Relaxed structures from a DFT study of an As dangling bond (backed by one As, one Ga and one In) near the interface of Al2O3 on As-terminated In0.5Ga0.5As(001)

They can include metastable forms and reference structures, such as a clean host or a free molecule. Learned potentials proposed many of the starting structures, and made any amorphous part.

A reaction's end (Al58As56Ga24H6In24O81), relaxed in r2SCAN:
249
Lattice="11.849 0 0 0 11.7451 0 -0.5169 -0.4714 31.2563" pbc="T T T"
As 0.933 0.738 0.224
As 7.948 2.072 0.239
As 4.142 4.707 0.205
As 8.121 7.742 0.257
As 10.655 4.839 0.401
H 5.25 5.731 0.396
As 0.678 6.506 0.493
As 3.478 9.361 0.641
As 9.606 9.701 0.638
In 11.809 2.76 1.563
In 5.8 8.722 1.56
Ga 2.655 11.475 1.606
Ga 8.529 0.007 1.746
In 5.726 2.944 1.687
Ga 2.629 5.716 1.902
Ga 9.011 5.942 1.859
In 11.699 8.614 1.884
As 4.111 1.309 3.014
As 10.09 1.391 3.108
As 7.394 4.421 3.11
As 4.191 7.192 3.181
As 7.261 10.178 3.21
As 1.424 4.118 3.297
As 1.401 10.139 3.303
As 10.143 7.29 3.513
Ga 8.697 2.837 4.574
In 5.663 11.67 4.641
Ga 2.855 2.729 4.676
In 5.723 5.722 4.692
Ga 2.816 8.645 4.672
In 11.595 11.626 4.668
In 11.727 5.649 4.776
Ga 8.66 8.757 4.767
As 1.429 1.3 6.126
As 7.33 1.369 6.076
As 4.133 10.157 6.141
As 4.177 4.208 6.163
As 10.029 4.234 6.156
As 1.462 7.192 6.163
As 7.292 7.235 6.16
As 10.047 10.188 6.201
Ga 8.677 -0.079 7.597
In 5.773 2.778 7.645
In 11.682 2.784 7.596
Ga 2.802 5.71 7.596
Ga 8.679 5.758 7.597
In 5.724 8.709 7.645
In 11.675 8.664 7.613
Ga 2.768 11.591 7.621
As 4.15 1.309 9.093
As 10.065 1.339 9.063
As 1.414 4.28 9.059
As 7.335 4.3 9.093
As 4.137 7.183 9.065
As 10.049 7.211 9.076
As 1.415 10.134 9.096
As 7.341 10.193 9.08
In 11.658 -0.126 10.543
Ga 2.784 2.816 10.513
Ga 8.728 2.829 10.513
In 11.629 5.713 10.538
Ga 2.774 8.625 10.535
Ga 8.698 8.716 10.544
In 5.763 -0.123 10.598
In 5.707 5.744 10.574
As 1.388 1.403 11.971
As 7.371 1.42 12.013
As 4.127 4.243 12.046
As 10.077 4.218 12.04
As 1.367 7.177 11.996
As 7.315 7.235 11.996
As 4.187 10.059 11.977
As 10.078 10.172 12.033
Ga 2.802 -0.132 13.269
Ga 8.661 5.719 13.398
Ga 8.763 -0.009 13.47
Ga 2.676 5.675 13.468
In -0.186 8.666 13.496
In -0.164 2.802 13.591
In 5.799 2.854 13.553
In 5.761 8.649 13.58
As 4.14 1.257 14.777
As 1.438 10.282 14.772
As 4.021 7.114 14.906
As 9.975 7.146 14.863
As 7.415 10.284 14.877
As 10.123 1.358 15.132
As 1.391 4.254 15.133
As 7.32 4.431 15.053
Ga 2.868 8.881 16.203
Ga 8.785 8.791 16.295
In 5.624 -0.195 16.358
Ga 2.785 2.529 16.402
Ga 8.701 2.944 16.469
In 11.527 5.79 16.48
In -0.069 -0.199 16.577
In 5.52 5.732 16.577
As 0.792 8.007 17.414
As 6.584 7.985 17.504
H 8.42 0.332 17.727
As 2.126 0.593 17.784
As 7.315 1.372 17.759
As 4.543 3.53 17.761
As 4.653 9.604 17.833
As 10.67 9.491 17.87
As 9.964 4.519 18.239
H 1.195 7.768 18.855
Al 2.982 3.966 19.44
H 10.833 7.45 19.546
O 9.593 -0.244 19.738
O 1.383 4.68 19.767
O 6.816 5.879 19.793
Al -0.187 3.753 19.862
Al 6.867 7.86 19.91
O -0.014 1.966 19.963
Al 8.566 5.71 19.963
H 11.192 6.988 20.017
Al 1.564 1.063 20.079
Al 7.461 1.753 20.187
O 6.907 9.639 20.176
O 4.514 0.372 20.304
O 8.65 7.487 20.447
Al 10.393 1.048 20.496
O 9.131 2.338 20.519
Al 8.316 10.673 20.514
O 3.801 5.165 20.568
Al 5.618 10.849 20.636
Al 4.494 1.987 20.744
O 2.731 2.507 20.655
O 6.098 2.809 20.703
Al 5.45 5.752 20.882
O 7.124 0.182 20.962
Al 2.128 5.842 21.073
O 5.427 7.523 21.088
O 1.139 -0.118 21.28
O 2.622 7.526 21.423
O 11.134 3.878 21.589
O 8.717 4.958 21.587
Al 9.832 8.234 21.641
O 0.406 6.378 21.662
O -0.311 8.893 21.865
O 9.123 9.865 21.867
Al 9.331 3.331 22.013
Al 4.126 8.333 22.02
O 4.725 10.051 22.018
O 10.495 0.737 22.275
O 6.229 5.139 22.406
Al 1.076 7.857 22.423
Al 0.655 10.405 22.372
O 4.415 2.654 22.492
Al 6.177 3.336 22.459
O 1.997 4.75 22.52
O 7.794 2.556 22.645
Al 2.713 3.179 22.742
Al 0.196 4.958 22.655
Al 7.921 5.909 22.911
O 9.307 7.151 22.984
O 1.938 9.404 23.046
Al 9.738 10.838 23.212
Al 11.403 1.832 23.346
O 1.23 2.417 23.31
Al 4.795 10.979 23.585
O 10.101 3.002 23.674
O 4.104 7.724 23.723
O 5.894 0.744 23.752
O 11.414 10.739 23.82
O 8.476 0.017 24.004
Al 7.478 1.475 24.01
O 3.533 0.516 24.118
O 1.235 7.31 24.122
O 7.099 7.073 24.214
O 6.112 3.153 24.309
O -0.398 5.161 24.334
Al 4.64 1.94 24.436
O 8.312 4.859 24.377
O 6.139 10.003 24.368
O 9.067 9.434 24.518
O 3.225 3.288 24.616
Al 8.827 7.711 24.615
Al 2.587 8.571 24.58
Al 5.404 7.188 24.779
Al 9.955 4.296 24.903
O 3.774 9.97 24.855
O -0.039 1.399 25.029
Al 7.723 10.441 24.956
Al 6.682 4.622 25.104
Al 1.525 2.386 25.215
O 5.123 5.481 25.263
Al 0.825 6.072 25.337
Al -0.129 -0.295 25.406
Al 3.025 -0.299 25.676
O 7.905 1.66 25.802
Al 3.61 4.61 25.804
O 2.488 5.897 25.947
O 1.361 10.731 25.936
O 9.586 6.959 25.954
Al 5.329 9.846 25.993
O 0.988 3.686 26.242
O 2.459 1.298 26.288
O 4.947 1.964 26.261
O 5.341 8.087 26.315
O 2.258 8.436 26.341
O 9.862 3.451 26.448
O 10.316 0.021 26.484
Al 9.536 1.657 26.598
O 7.121 10.252 26.594
Al 6.563 2.32 26.763
O 6.826 4.084 26.751
O 0.309 6.699 26.921
O 4.425 11.11 26.88
Al 10.595 7.54 27.246
O 11.156 9.238 27.268
O 3.524 3.849 27.448
Al 1.15 9.548 27.353
Al 3.509 2.029 27.538
Al 2.159 6.974 27.487
Al 1.112 3.651 27.981
Al 5.218 7.612 28.049
Al 10.632 10.81 27.995
Al 9.7 3.698 28.303
Al 6.766 4.837 28.346
O 3.848 6.519 28.254
Al 7.699 10.009 28.259
O 9.39 1.921 28.37
O 6.908 2.011 28.427
O 6.601 6.573 28.423
O 8.416 8.454 28.364
O 0.473 11.122 28.375
O 1.861 2.126 28.62
Al 4.759 11.21 28.646
O 11.361 4.098 28.682
O 1.696 5.283 28.704
O 1.778 8.434 28.675
O 9.057 11.103 28.727
O 8.473 4.902 28.76
O 10.347 6.749 28.837
O 4.712 9.151 28.782
O 4.462 1.33 28.902
Al 3.63 4.881 28.977
O 6.554 11.162 29.012
Al 8.448 6.851 29.097
Al 8.009 0.797 29.21
O 5.434 4.088 29.216
O 2.981 11.03 29.18
Al -0.076 5.728 29.346
Al 1.559 0.453 29.35
Al 3.068 9.268 29.589
Al 5.679 2.346 29.703
H 9.517 9.431 30.466

A reaction's end (Al58As56Ga24H6In24O81), relaxed in r2SCAN:
249
Lattice="11.849 0 0 0 11.7451 0 -0.5169 -0.4714 31.2563" pbc="T T T"
As 0.934 0.77 0.223
As 7.952 2.113 0.218
As 4.151 4.739 0.209
As 8.099 7.746 0.261
As 10.628 4.853 0.401
H 5.253 5.766 0.42
As 0.651 6.516 0.478
As 3.481 9.396 0.643
As 9.578 9.71 0.646
In 11.789 2.781 1.563
In 5.791 8.738 1.566
Ga 2.647 11.503 1.608
Ga 8.509 0.03 1.73
In 5.718 2.965 1.669
Ga 2.606 5.738 1.887
Ga 8.99 5.956 1.866
In 11.678 8.622 1.877
As 4.096 1.338 3.017
As 10.063 1.411 3.109
As 7.368 4.436 3.12
As 4.158 7.215 3.184
As 7.238 10.204 3.215
As 1.399 4.144 3.298
As 1.374 10.156 3.295
As 10.117 7.31 3.519
In 5.629 -0.061 4.643
Ga 8.664 2.85 4.579
Ga 2.824 2.749 4.674
In 5.684 5.735 4.689
Ga 2.776 8.662 4.673
In 11.562 11.637 4.66
In 11.692 5.663 4.778
Ga 8.627 8.775 4.768
As 1.389 1.317 6.127
As 7.29 1.386 6.087
As 4.09 10.177 6.147
As 4.134 4.228 6.171
As 9.989 4.252 6.165
As 1.417 7.212 6.172
As 7.251 7.25 6.163
As 10.008 10.208 6.205
Ga 8.633 -0.066 7.601
In 11.637 2.794 7.598
Ga 2.751 5.723 7.6
Ga 8.628 5.77 7.603
In 5.672 8.717 7.644
In 11.622 8.681 7.619
Ga 2.72 11.61 7.627
In 5.723 2.791 7.651
As 4.094 1.33 9.11
As 10.014 1.357 9.074
As 1.36 4.294 9.07
As 7.275 4.315 9.108
As 4.077 7.197 9.071
As 9.989 7.229 9.087
As 1.358 10.155 9.108
As 7.287 10.204 9.08
Ga 2.724 2.834 10.534
Ga 8.665 2.837 10.523
In 11.568 5.727 10.54
Ga 2.707 8.634 10.538
In 5.713 -0.111 10.598
In 11.605 -0.102 10.557
In 5.632 5.75 10.584
Ga 8.621 8.721 10.552
As 1.321 1.431 12.003
As 7.314 1.423 12.033
As 10 4.247 12.044
As 1.303 7.185 12.016
As 7.221 7.251 12.018
As 4.125 10.072 11.968
As 10.011 10.18 12.032
As 4.054 4.264 12.079
Ga 2.745 -0.131 13.268
Ga 8.556 5.721 13.405
Ga 8.709 -0.019 13.481
Ga 2.595 5.689 13.514
In 11.577 8.667 13.494
In 5.731 2.858 13.564
In 11.606 2.856 13.609
In 5.64 8.651 13.602
As 4.077 1.256 14.782
As 1.354 10.294 14.756
As 9.886 7.136 14.87
As 7.309 10.303 14.891
As 3.913 7.127 14.983
As 10.022 1.408 15.138
As 7.247 4.42 15.077
As 1.285 4.299 15.196
Ga 8.468 8.642 16.262
Ga 2.782 8.94 16.267
In 5.577 -0.137 16.41
Ga 2.725 2.547 16.392
In -0.034 0.011 16.514
Ga 8.626 2.974 16.551
In 5.429 5.668 16.609
In 11.394 5.826 16.597
As 10.679 9.499 17.388
As 0.618 8.084 17.535
As 6.457 7.919 17.598
H 8.395 0.334 17.785
As 2.127 0.574 17.797
As 7.279 1.362 17.842
As 4.456 3.504 17.76
As 4.586 9.646 17.849
As 9.828 4.521 18.286
H 3.194 6.537 18.362
H 3.193 7.188 18.731
Al 2.885 3.92 19.455
O 6.479 5.487 19.582
O 1.276 4.639 19.752
O 9.67 11.366 19.753
O -0.048 1.931 19.949
Al -0.283 3.719 19.879
Al 8.18 5.545 19.972
Al 6.631 7.912 20.031
Al 1.541 1.057 20.095
H 10.132 7.83 20.072
O 6.894 9.647 20.197
O 4.548 0.348 20.325
Al 7.434 1.728 20.302
Al 10.392 0.972 20.516
O 9.133 2.255 20.519
O 2.699 2.455 20.604
O 3.652 5.086 20.606
Al 8.367 10.602 20.575
O 6.036 2.751 20.737
Al 5.661 10.866 20.738
Al 4.441 1.95 20.81
Al 5.296 5.687 20.839
O 7.187 0.133 21.041
O 7.898 7.094 20.959
O 5.18 7.481 20.991
Al 2.008 5.823 21.058
O 1.217 -0.11 21.323
O 2.545 7.489 21.436
O 8.61 4.808 21.533
O 11.08 3.857 21.606
Al 10.058 8.198 21.611
O 0.312 6.427 21.657
O 9.17 9.781 21.906
Al 9.301 3.271 22.022
Al 4.003 8.35 22.048
O -0.197 8.991 22.005
O 4.74 10.033 22.058
O 10.519 0.726 22.294
O 6.137 5.159 22.355
O 4.343 2.651 22.519
Al 6.162 3.369 22.454
O 1.864 4.735 22.521
Al 1.082 7.847 22.482
Al 0.783 10.436 22.46
O 7.752 2.483 22.603
Al 0.073 5.015 22.646
Al 7.908 6.111 22.625
Al 2.667 3.228 22.835
O 9.497 7.104 22.957
O 2.074 9.378 23.071
Al 9.805 10.737 23.257
Al 11.372 1.828 23.402
O 1.23 2.358 23.388
Al 4.809 10.962 23.628
O 5.896 0.734 23.747
O 10.05 2.989 23.692
O 4.117 7.72 23.736
O -0.349 10.814 23.873
O 8.514 -0.052 23.998
Al 7.51 1.397 23.972
O 3.548 0.508 24.141
O 7.151 7.186 24.075
O 1.251 7.288 24.172
O 6.092 3.181 24.282
O 8.298 4.946 24.28
O 11.426 5.157 24.348
Al 4.646 1.951 24.418
O 6.172 9.999 24.394
Al 8.911 7.647 24.544
O 9.149 9.39 24.545
O 3.219 3.347 24.641
Al 2.638 8.534 24.627
Al 5.488 7.247 24.733
Al 9.886 4.352 24.869
O 3.806 9.968 24.908
Al 6.716 4.654 25.024
Al 7.778 10.377 24.972
O -0.126 1.484 25.146
O 5.184 5.543 25.24
Al 1.5 2.435 25.262
Al 0.85 5.987 25.374
Al -0.105 -0.244 25.47
Al 3.048 -0.281 25.701
O 7.945 1.672 25.747
Al 3.684 4.666 25.805
O 2.538 5.93 25.967
O 9.597 6.933 25.954
Al 5.365 9.869 26.025
O 1.386 10.769 25.984
O 4.966 1.987 26.243
O 2.464 1.337 26.288
O 0.998 3.785 26.25
O 5.391 8.102 26.307
O 9.852 3.502 26.42
O 2.269 8.459 26.375
O 10.301 -0.008 26.501
Al 9.599 1.683 26.532
O 7.156 10.269 26.612
Al 6.602 2.347 26.698
O 6.852 4.112 26.691
O 4.457 11.152 26.893
O 0.335 6.677 26.952
Al 10.619 7.532 27.225
O 11.174 9.232 27.29
O 3.562 3.881 27.443
Al 1.16 9.563 27.379
Al 3.54 2.066 27.521
Al 2.187 6.993 27.5
Al 1.129 3.69 27.998
Al 5.25 7.63 28.037
Al 10.629 10.803 28.013
O 9.424 1.94 28.319
Al 9.714 3.724 28.255
Al 6.788 4.846 28.296
O 3.876 6.546 28.268
Al 7.702 10.04 28.289
O 6.934 2.041 28.374
O 6.624 6.58 28.406
O 8.396 8.484 28.411
O 0.469 11.136 28.395
O 1.87 2.156 28.612
O 11.368 4.13 28.678
O 8.485 4.912 28.743
O 1.727 5.3 28.724
O 1.792 8.448 28.701
Al 4.775 11.254 28.654
O 10.342 6.773 28.828
O 4.733 9.171 28.774
O 9.069 11.122 28.763
O 4.476 1.368 28.898
Al 3.665 4.903 28.976
O 6.562 11.206 29.022
Al 8.447 6.861 29.082
Al 8.047 0.846 29.172
O 5.465 4.114 29.202
O 2.994 11.057 29.18
Al 1.567 0.481 29.345
Al -0.063 5.77 29.31
Al 3.095 9.291 29.588
Al 5.72 2.372 29.662
H 9.485 9.438 30.474

A reaction's end (Al58As56Ga24H6In24O81), relaxed in r2SCAN:
249
Lattice="11.849 0 0 0 11.7451 0 -0.5169 -0.4714 31.2563" pbc="T T T"
As 0.931 0.741 0.222
As 7.942 2.071 0.24
As 4.136 4.711 0.205
As 8.118 7.743 0.257
As 10.654 4.842 0.403
H 5.244 5.735 0.395
As 0.676 6.509 0.498
As 3.469 9.358 0.636
As 9.601 9.704 0.64
In 11.807 2.761 1.564
In 5.793 8.725 1.559
Ga 2.651 11.474 1.604
Ga 8.524 0.009 1.749
In 5.722 2.946 1.687
Ga 2.626 5.719 1.906
Ga 9.007 5.945 1.86
In 11.693 8.617 1.888
As 4.106 1.31 3.014
As 10.086 1.393 3.11
As 7.39 4.423 3.112
As 4.186 7.196 3.186
As 7.254 10.179 3.212
As 1.419 4.12 3.3
As 1.397 10.141 3.306
As 10.137 7.291 3.516
Ga 8.693 2.839 4.577
In 5.658 11.673 4.644
Ga 2.851 2.73 4.679
In 5.719 5.724 4.695
Ga 2.81 8.648 4.678
In 11.59 11.628 4.672
In 11.722 5.651 4.78
Ga 8.654 8.759 4.77
As 1.424 1.303 6.13
As 7.325 1.372 6.08
As 4.128 10.161 6.145
As 4.171 4.21 6.167
As 10.024 4.237 6.161
As 1.456 7.194 6.169
As 7.287 7.238 6.164
As 10.04 10.19 6.205
Ga 8.67 -0.076 7.603
In 11.677 2.786 7.601
Ga 2.797 5.711 7.602
Ga 8.674 5.762 7.602
In 5.718 8.712 7.65
In 11.667 8.667 7.619
Ga 2.762 11.595 7.627
In 5.767 2.78 7.651
As 4.143 1.313 9.102
As 10.06 1.342 9.068
As 1.409 4.281 9.068
As 7.328 4.305 9.098
As 4.129 7.187 9.07
As 10.04 7.214 9.085
As 1.407 10.138 9.101
As 7.332 10.196 9.087
In 11.652 -0.122 10.55
Ga 2.778 2.818 10.529
Ga 8.722 2.833 10.516
In 11.624 5.716 10.543
Ga 2.763 8.628 10.541
In 5.751 -0.122 10.608
In 5.7 5.748 10.579
Ga 8.688 8.72 10.554
As 1.381 1.4 11.987
As 7.365 1.422 12.014
As 10.074 4.221 12.043
As 1.36 7.182 12.005
As 7.299 7.242 12.007
As 4.171 10.061 11.989
As 10.073 10.174 12.039
As 4.119 4.255 12.058
Ga 2.786 -0.14 13.296
Ga 8.657 5.726 13.395
Ga 8.757 -0.006 13.471
Ga 2.668 5.687 13.486
In -0.196 8.666 13.508
In -0.166 2.81 13.601
In 5.791 2.854 13.552
In 5.737 8.652 13.596
As 4.13 1.264 14.782
As 1.412 10.277 14.808
As 3.992 7.134 14.943
As 9.96 7.152 14.869
As 7.403 10.29 14.873
As 7.324 4.429 15.046
As 10.12 1.359 15.133
As 1.384 4.268 15.145
Ga 8.762 8.797 16.297
Ga 2.835 8.899 16.269
In 5.63 -0.175 16.356
Ga 2.783 2.539 16.411
Ga 8.701 2.944 16.463
In 11.521 5.809 16.487
In -0.104 -0.206 16.61
In 5.53 5.73 16.559
As 0.713 8.023 17.497
As 6.577 7.988 17.507
H 8.43 0.341 17.723
As 2.113 0.596 17.78
As 7.322 1.379 17.76
As 4.563 3.525 17.753
As 10.602 9.496 17.903
As 4.674 9.638 17.856
As 9.992 4.516 18.243
H 3.341 6.521 18.35
H 3.362 7.19 18.683
H 1.002 7.743 18.957
Al 3.016 3.944 19.451
O 9.599 -0.229 19.743
O 1.415 4.664 19.755
O 6.878 5.896 19.82
Al -0.163 3.755 19.86
Al 6.917 7.844 19.902
O -0.002 1.967 19.966
Al 8.635 5.71 19.971
Al 1.573 1.06 20.081
Al 7.466 1.749 20.189
O 6.941 9.615 20.189
O 4.513 0.356 20.319
O 8.774 7.486 20.397
Al 10.402 1.06 20.499
O 9.133 2.344 20.519
Al 8.331 10.672 20.514
O 3.831 5.128 20.601
Al 5.624 10.823 20.614
O 2.745 2.495 20.658
O 6.098 2.798 20.71
Al 4.5 1.965 20.774
O 7.123 0.171 20.944
Al 5.479 5.742 20.88
Al 2.138 5.837 21.046
O 5.45 7.512 21.077
O 1.143 -0.118 21.278
O 2.64 7.517 21.405
O 11.146 3.873 21.587
O 8.743 4.964 21.602
O 0.389 6.395 21.593
Al 9.849 8.248 21.654
O -0.301 8.897 21.84
O 9.134 9.874 21.875
Al 9.339 3.329 22.016
Al 4.147 8.318 22.009
O 4.739 10.035 22.011
O 10.5 0.746 22.278
O 6.247 5.133 22.409
Al 1.085 7.855 22.385
Al 0.659 10.405 22.368
O 4.416 2.656 22.505
Al 6.183 3.332 22.463
O 1.979 4.765 22.509
O 7.8 2.555 22.646
Al 0.181 4.998 22.627
Al 2.713 3.201 22.743
Al 7.93 5.904 22.921
O 9.296 7.165 22.985
O 1.941 9.398 23.029
Al 9.742 10.855 23.214
Al 11.414 1.846 23.34
O 1.245 2.413 23.308
Al 4.8 10.976 23.574
O 5.896 0.745 23.744
O 10.105 3.006 23.675
O 4.109 7.716 23.714
O 11.418 10.735 23.816
O 8.477 0.024 24.008
Al 7.477 1.481 24.014
O 3.538 0.512 24.112
O 1.239 7.296 24.085
O 7.098 7.069 24.22
O 6.12 3.149 24.313
O 11.444 5.175 24.315
Al 4.639 1.939 24.431
O 8.316 4.858 24.384
O 6.141 10.006 24.365
O 9.067 9.441 24.525
O 3.226 3.297 24.615
Al 8.819 7.719 24.62
Al 2.588 8.564 24.559
Al 5.403 7.184 24.78
O 3.774 9.965 24.845
Al 9.961 4.298 24.903
O -0.037 1.402 25.022
Al 7.723 10.447 24.957
Al 6.685 4.622 25.109
Al 1.527 2.388 25.21
O 5.125 5.479 25.263
Al 0.827 6.075 25.317
Al -0.128 -0.29 25.4
Al 3.025 -0.301 25.667
O 7.903 1.66 25.808
Al 3.611 4.612 25.804
O 2.487 5.897 25.935
O 1.36 10.734 25.932
O 9.577 6.961 25.955
Al 5.326 9.845 25.987
O 0.983 3.687 26.235
O 2.461 1.298 26.279
O 4.945 1.964 26.258
O 5.336 8.087 26.313
O 2.244 8.432 26.319
O 9.863 3.453 26.448
O 10.318 0.025 26.481
Al 9.536 1.659 26.598
O 7.117 10.252 26.593
Al 6.56 2.32 26.765
O 6.824 4.084 26.755
O 0.307 6.699 26.9
O 4.42 11.107 26.875
Al 10.597 7.536 27.239
O 11.153 9.237 27.262
Al 1.146 9.547 27.339
O 3.519 3.85 27.447
Al 3.505 2.03 27.533
Al 2.154 6.973 27.473
Al 1.107 3.653 27.974
Al 5.215 7.611 28.046
Al 10.629 10.809 27.99
O 3.843 6.518 28.245
Al 9.697 3.699 28.302
Al 6.762 4.837 28.35
Al 7.695 10.01 28.258
O 9.386 1.923 28.369
O 6.904 2.013 28.43
O 6.597 6.573 28.423
O 8.41 8.456 28.369
O 0.47 11.119 28.371
O 1.856 2.126 28.612
Al 4.755 11.21 28.642
O 11.358 4.096 28.684
O 1.689 5.286 28.698
O 1.779 8.435 28.659
O 9.054 11.105 28.722
O 8.47 4.904 28.762
O 10.349 6.748 28.832
O 4.708 9.15 28.779
O 4.457 1.331 28.898
Al 3.624 4.883 28.974
O 6.55 11.163 29.011
Al 8.447 6.852 29.096
Al 8.006 0.798 29.209
O 5.428 4.089 29.216
O 2.978 11.03 29.177
Al 1.555 0.453 29.345
Al -0.08 5.723 29.352
Al 3.063 9.268 29.583
Al 5.672 2.346 29.702
H 9.512 9.434 30.468

A reaction's end (Al58As56Ga24H6In24O81), relaxed in r2SCAN:
249
Lattice="11.849 0 0 0 11.7451 0 -0.5169 -0.4714 31.2563" pbc="T T T"
As 0.926 0.733 0.221
As 7.947 2.075 0.245
As 4.132 4.705 0.202
As 8.114 7.738 0.257
As 10.64 4.823 0.4
H 5.24 5.728 0.405
As 0.662 6.492 0.498
As 3.463 9.347 0.633
As 9.598 9.697 0.643
In 11.799 2.748 1.566
In 5.786 8.716 1.557
Ga 2.643 11.461 1.604
Ga 8.52 0.001 1.747
In 5.715 2.934 1.684
Ga 2.617 5.705 1.902
Ga 8.999 5.931 1.858
In 11.687 8.601 1.887
As 4.1 1.296 3.011
As 10.081 1.378 3.112
As 7.381 4.409 3.112
As 4.18 7.181 3.18
As 7.249 10.168 3.209
As 1.413 4.106 3.299
As 1.39 10.124 3.305
As 10.129 7.276 3.514
Ga 8.684 2.822 4.576
In 5.65 11.657 4.64
Ga 2.843 2.713 4.675
In 5.708 5.708 4.693
Ga 2.804 8.629 4.674
In 11.581 11.609 4.67
In 11.713 5.635 4.778
Ga 8.645 8.742 4.766
As 1.417 1.282 6.125
As 7.317 1.352 6.078
As 4.123 10.14 6.14
As 4.164 4.191 6.164
As 10.017 4.218 6.158
As 1.451 7.174 6.166
As 7.279 7.218 6.161
As 10.031 10.169 6.203
Ga 8.661 -0.099 7.601
In 5.758 2.758 7.647
In 11.668 2.762 7.595
Ga 2.786 5.685 7.601
Ga 8.664 5.739 7.597
In 11.661 8.646 7.613
In 5.711 8.691 7.646
Ga 2.755 11.571 7.619
As 4.135 1.284 9.094
As 10.052 1.317 9.064
As 1.403 4.247 9.066
As 7.321 4.28 9.094
As 4.119 7.165 9.063
As 10.039 7.186 9.075
As 1.395 10.121 9.096
As 7.324 10.171 9.087
Ga 2.768 2.776 10.526
Ga 8.711 2.803 10.512
In 11.61 5.677 10.538
Ga 2.748 8.604 10.528
Ga 8.694 8.695 10.541
In 5.742 -0.146 10.608
In 11.644 -0.14 10.552
In 5.684 5.718 10.569
As 1.361 1.381 12.005
As 7.359 1.393 12.014
As 4.109 4.213 12.043
As 10.07 4.174 12.044
As 1.348 7.149 11.988
As 7.315 7.196 11.978
As 4.145 10.04 11.98
As 10.071 10.148 12.035
Ga 2.766 -0.165 13.308
Ga 8.653 5.673 13.391
Ga 8.765 -0.026 13.471
Ga 2.635 5.629 13.454
In -0.219 8.609 13.495
In 5.765 8.632 13.527
In -0.179 2.792 13.643
In 5.78 2.822 13.55
As 4.101 1.253 14.786
As 4.064 7.033 14.847
As 1.378 10.214 14.82
As 7.372 10.28 14.84
As 9.938 7.114 14.852
As 7.328 4.375 15.049
As 10.131 1.298 15.165
As 1.348 4.294 15.177
Ga 3.074 8.928 16.001
Ga 8.688 8.742 16.232
In 5.627 -0.172 16.347
Ga 2.736 2.526 16.413
Ga 8.713 2.906 16.486
In 5.544 5.674 16.572
In 11.529 5.92 16.554
In -0.136 11.43 16.691
H 1.446 8.467 17.127
As 6.548 7.955 17.486
H 8.407 0.296 17.732
As 2.094 0.562 17.78
As 7.316 1.347 17.78
As 4.54 3.486 17.753
As 4.649 9.591 17.777
As 10.38 9.454 17.918
As 9.965 4.519 18.232
H 3.203 6.485 18.199
As 0.408 7.89 18.157
H 3.138 7.143 18.549
Al 3.008 3.962 19.449
O 9.619 -0.155 19.743
O 1.407 4.679 19.752
O 6.863 5.914 19.812
Al -0.178 3.79 19.859
Al 6.916 7.868 19.889
O 0.006 2.008 19.967
Al 8.617 5.715 19.966
Al 1.565 1.081 20.073
O 6.94 9.652 20.149
Al 7.487 1.755 20.211
O 4.575 0.365 20.307
O 8.759 7.495 20.397
Al 10.414 1.114 20.517
O 9.138 2.386 20.533
Al 8.375 10.679 20.464
O 2.753 2.498 20.629
O 3.825 5.164 20.573
O 6.111 2.804 20.712
Al 5.69 10.869 20.695
Al 4.508 1.98 20.752
Al 5.469 5.774 20.876
O 7.184 0.178 20.99
Al 2.126 5.87 21.025
O 5.453 7.547 21.073
O 1.138 -0.087 21.282
O 2.647 7.538 21.411
O 11.142 3.902 21.594
O 8.73 4.987 21.605
O 0.388 6.417 21.599
Al 9.853 8.26 21.647
O -0.3 8.919 21.844
O 9.142 9.891 21.854
Al 9.337 3.363 22.03
Al 4.148 8.344 22.013
O 4.758 10.06 22.032
O 10.502 0.781 22.29
O 6.235 5.158 22.404
Al 1.09 7.881 22.376
Al 0.659 10.427 22.365
O 4.411 2.677 22.491
Al 6.179 3.354 22.46
O 1.988 4.789 22.495
Al 0.19 5.019 22.631
O 7.8 2.583 22.656
Al 2.717 3.23 22.756
Al 7.92 5.93 22.918
O 9.296 7.184 22.982
O 1.949 9.427 23.023
Al 9.74 10.879 23.197
Al 11.414 1.878 23.35
O 1.245 2.445 23.316
Al 4.8 10.999 23.595
O 5.896 0.768 23.74
O 10.106 3.037 23.687
O 4.112 7.742 23.717
O 11.413 10.753 23.81
O 8.481 0.042 24.009
Al 7.48 1.497 24.012
O 3.539 0.534 24.123
O 1.24 7.33 24.083
O 7.097 7.097 24.216
O 6.109 3.175 24.31
O -0.398 5.2 24.321
Al 4.641 1.961 24.434
O 8.311 4.884 24.387
O 6.145 10.034 24.38
O 9.068 9.458 24.518
O 3.231 3.317 24.619
Al 8.822 7.737 24.616
Al 2.589 8.591 24.558
Al 5.404 7.207 24.782
Al 9.96 4.333 24.911
O 3.776 9.987 24.854
O -0.034 1.417 25.024
Al 7.732 10.466 24.964
Al 6.682 4.64 25.111
Al 1.528 2.402 25.218
O 5.124 5.503 25.27
Al 0.825 6.117 25.314
Al -0.132 -0.277 25.394
Al 3.025 -0.283 25.676
O 7.904 1.68 25.806
Al 3.61 4.633 25.808
O 2.48 5.914 25.935
O 1.358 10.75 25.928
O 9.582 6.976 25.951
Al 5.333 9.865 25.998
O 0.983 3.692 26.247
O 2.463 1.314 26.289
O 4.948 1.979 26.261
O 5.34 8.107 26.317
O 2.247 8.449 26.319
O 10.317 0.043 26.481
O 9.861 3.477 26.452
Al 9.538 1.681 26.594
O 7.127 10.269 26.601
Al 6.563 2.335 26.768
O 6.822 4.1 26.756
O 0.305 6.723 26.904
O 4.423 11.124 26.884
Al 10.592 7.558 27.243
O 11.152 9.257 27.263
Al 1.146 9.562 27.337
O 3.523 3.867 27.449
Al 3.509 2.046 27.539
Al 2.154 6.991 27.474
Al 1.108 3.663 27.983
Al 5.216 7.627 28.049
Al 10.634 10.831 27.991
O 3.844 6.534 28.246
Al 9.699 3.715 28.307
Al 6.763 4.854 28.35
Al 7.703 10.023 28.265
O 9.389 1.937 28.368
O 6.907 2.027 28.433
O 6.598 6.589 28.423
O 8.419 8.467 28.369
O 0.477 11.137 28.369
O 1.862 2.141 28.624
O 11.359 4.11 28.689
O 1.69 5.303 28.699
O 1.779 8.452 28.659
O 9.061 11.119 28.729
Al 4.759 11.226 28.65
O 8.47 4.919 28.763
O 10.351 6.761 28.834
O 4.71 9.165 28.784
O 4.462 1.346 28.902
Al 3.625 4.898 28.975
O 6.555 11.175 29.016
Al 8.449 6.863 29.097
Al 8.011 0.812 29.21
O 5.432 4.105 29.22
O 2.984 11.045 29.19
Al -0.076 5.74 29.348
Al 1.56 0.466 29.35
Al 3.065 9.281 29.585
Al 5.676 2.362 29.706
H 9.509 9.429 30.471
